Relaxed surfaces of BaSrScO3Cl (P-421m)

Miller indices refer to the conventional cell with roughly a = 5.8 Å, c = 14.8 Å. A slab's termination, or an adsorbate's site, needn't be the most stable one. Unless it was free, the lattice is the bulk crystal's, which may come from another functional.

A (001) slab (4 Ba, 4 Cl, 12 O, 4 Sc and 4 Sr atoms), relaxed in r2SCAN:
28
Lattice="5.9014 0 0 0 5.9014 0 0 0 28.0196" pbc="T T F"
Cl 1.466 1.485 7.884
Cl 4.436 4.416 7.884
Ba 4.424 1.473 9.026
Ba 1.477 4.428 9.026
O 2.951 0 10.642
O 0 0 10.773
O 2.951 2.951 10.773
O 0 2.951 10.884
Sc 1.478 1.473 11.074
Sc 4.424 4.428 11.074
Sr 4.324 1.373 12.662
Sr 1.578 4.528 12.662
O 1.691 1.26 12.999
O 4.21 4.642 12.999
O 4.642 1.691 15.021
O 1.26 4.21 15.021
Sr 1.373 1.578 15.357
Sr 4.528 4.324 15.357
Sc 4.428 1.478 16.946
Sc 1.473 4.424 16.946
O 2.951 0 17.136
O 0 0 17.246
O 2.951 2.951 17.246
O 0 2.951 17.377
Ba 1.473 1.477 18.994
Ba 4.428 4.424 18.994
Cl 4.416 1.466 20.136
Cl 1.485 4.436 20.136
